Relaxed structures from a DFT study of the aqueous cleavage of the Si-N bond of Si(NH2)3-N(CH3)SiH3 (a cluster model of SiCN) by OH⁻; 3 further explicit waters

They can include metastable forms and fragments. Learned potentials proposed many of the starting structures.

The reactants' complex (1 C, 19 H, 4 N, 4 O and 2 Si atoms, charge -1, singlet), relaxed in B3LYP-D4 in a continuum of water:
30
pbc="F F F"
C 0.187 -2.637 -0.918
N 0.523 -1.197 -0.817
Si 2.193 -0.78 -1.099
Si -0.745 -0.059 -1.206
N -2.043 -0.391 -0.107
N -1.441 -0.113 -2.774
N 0.03 1.465 -1.121
O -2.128 1.677 1.94
O 0.3 1.292 2.932
O 0.579 -1.217 2.174
O 1.586 2.796 1.279
H 0.244 -3.01 -1.957
H 0.867 -3.243 -0.301
H -0.836 -2.819 -0.558
H 3 -1.983 -0.764
H 2.488 -0.423 -2.513
H 2.634 0.337 -0.234
H -2.996 -0.389 -0.469
H -1.936 -1.152 0.563
H -0.891 0.155 -3.587
H -2.103 -0.847 -3.014
H 0.536 1.783 -0.292
H -0.421 2.255 -1.577
H -1.226 1.557 2.371
H 1.089 2.232 1.975
H 0.46 1.463 3.871
H 0.485 -0.262 2.49
H 0.538 -1.161 1.198
H 1.153 3.661 1.303
H -2.126 1.012 1.212

The products' complex (1 C, 19 H, 4 N, 4 O and 2 Si atoms, charge -1, singlet), relaxed in B3LYP-D4 in a continuum of water:
30
pbc="F F F"
C -2.224 -1.614 1.769
N -1.162 -1.839 0.784
Si -0.742 -3.433 0.268
Si 0.787 1.497 0.345
N 1.284 -0.001 1.097
N -0.514 2.001 1.369
N 1.885 2.843 0.411
O -1.777 -0.224 -1.51
O 1.811 -0.811 -2.325
O 0.498 1.174 -1.206
O 0.816 3.03 -3.024
H -2.531 -0.556 1.768
H -1.925 -1.879 2.801
H -3.113 -2.214 1.516
H -1.927 -4.066 -0.367
H -0.297 -4.348 1.362
H 0.363 -3.31 -0.713
H 1.566 0.036 2.076
H 1.959 -0.566 0.583
H -1.244 1.331 1.602
H -0.921 2.922 1.226
H 2.632 2.881 -0.279
H 2.243 3.14 1.317
H -1.659 -0.856 -0.76
H 1.322 -0.04 -1.896
H 2.49 -0.397 -2.876
H -0.345 -1.227 0.955
H 0.981 3.855 -2.545
H 0.692 2.335 -2.299
H -0.951 0.334 -1.446

An intermediate (1 C, 19 H, 4 N, 4 O and 2 Si atoms, charge -1, singlet), relaxed in B3LYP-D4 in a continuum of water:
30
pbc="F F F"
C -1.076 -2.183 -2.349
N -1.006 -0.873 -1.705
Si -1.508 0.543 -2.528
Si -0.35 -0.714 -0.047
N 1.342 -1.044 -0.408
N -1.351 -1.885 0.745
N 0.474 -0.429 2.04
O 1.091 2.628 3.72
O 2.665 1.483 -0.356
O -0.772 0.89 0.081
O 0.805 2.664 1.145
H -1.914 -2.802 -1.973
H -0.152 -2.767 -2.188
H -1.211 -2.096 -3.44
H -1.864 0.126 -3.921
H -0.471 1.603 -2.681
H -2.728 1.219 -1.999
H 1.501 -1.478 -1.317
H 1.905 -1.531 0.286
H -1.934 -2.498 0.182
H -1.122 -2.317 1.635
H 0.905 -1.259 2.454
H 1.174 0.315 2.062
H 0.531 3.54 0.836
H 2.004 1.996 0.197
H 0.955 2.653 2.707
H 2.239 0.59 -0.437
H -0.276 -0.138 2.671
H -0.159 1.572 0.52
H 0.3 2.192 4.067

An intermediate (1 C, 19 H, 4 N, 4 O and 2 Si atoms, charge -1, singlet), relaxed in B3LYP-D4 in a continuum of water:
30
pbc="F F F"
C 0.504 2.906 -0.86
N 0.987 1.664 -0.254
Si 2.464 1.67 0.636
Si 0.043 0.153 -0.255
N -1.586 0.866 -0.78
N 0.056 -0.889 -1.665
N -0.67 -0.365 1.3
O 1.317 -3.108 1.497
O 1.605 -0.68 0.344
O -3.557 -0.982 -0.572
O -1.596 -2.885 0.836
H 0.181 2.752 -1.904
H 1.299 3.668 -0.883
H -0.351 3.351 -0.318
H 2.873 3.115 0.697
H 3.652 1.005 0.024
H 2.391 1.262 2.067
H -1.581 1.217 -1.739
H -1.873 1.663 -0.209
H -0.784 -1.01 -2.224
H 0.651 -1.71 -1.723
H -0.02 -0.464 2.078
H -1.474 0.173 1.618
H 0.36 -3.269 1.407
H 1.433 -2.208 1.085
H 2.21 -0.88 -0.384
H -2.814 -0.284 -0.657
H -3.131 -1.714 -0.093
H -1.331 -3.074 -0.077
H -1.26 -1.941 1.007

An intermediate (1 C, 19 H, 4 N, 4 O and 2 Si atoms, charge -1, singlet), relaxed in B3LYP-D4 in a continuum of water:
30
pbc="F F F"
C -0.451 -1.063 -2.465
N -0.505 -0.059 -1.369
Si -1.83 1.135 -1.532
Si -0.317 -0.725 0.476
N 1.337 -1.157 0.191
N -1.612 -1.852 0.302
N -0.101 -1.295 2.396
O 1.731 1.363 -1.581
O 0.99 1.366 2.819
O -0.702 0.806 1.007
O 2.605 2.239 0.803
H -1.412 -1.585 -2.579
H 0.325 -1.808 -2.247
H -0.213 -0.576 -3.423
H -2.218 1.122 -2.967
H -1.356 2.49 -1.193
H -3.015 0.753 -0.738
H 1.954 -1.392 0.964
H 1.855 -0.658 -0.528
H -2.009 -2.1 -0.598
H -1.789 -2.581 0.986
H -1 -1.371 2.879
H 0.394 -2.179 2.546
H 1.994 1.923 1.525
H 0.752 2.065 3.444
H 1.619 2.086 -2.214
H 2.232 1.912 -0.07
H 0.423 -0.535 2.866
H -0.078 1.128 1.768
H 0.401 0.549 -1.466
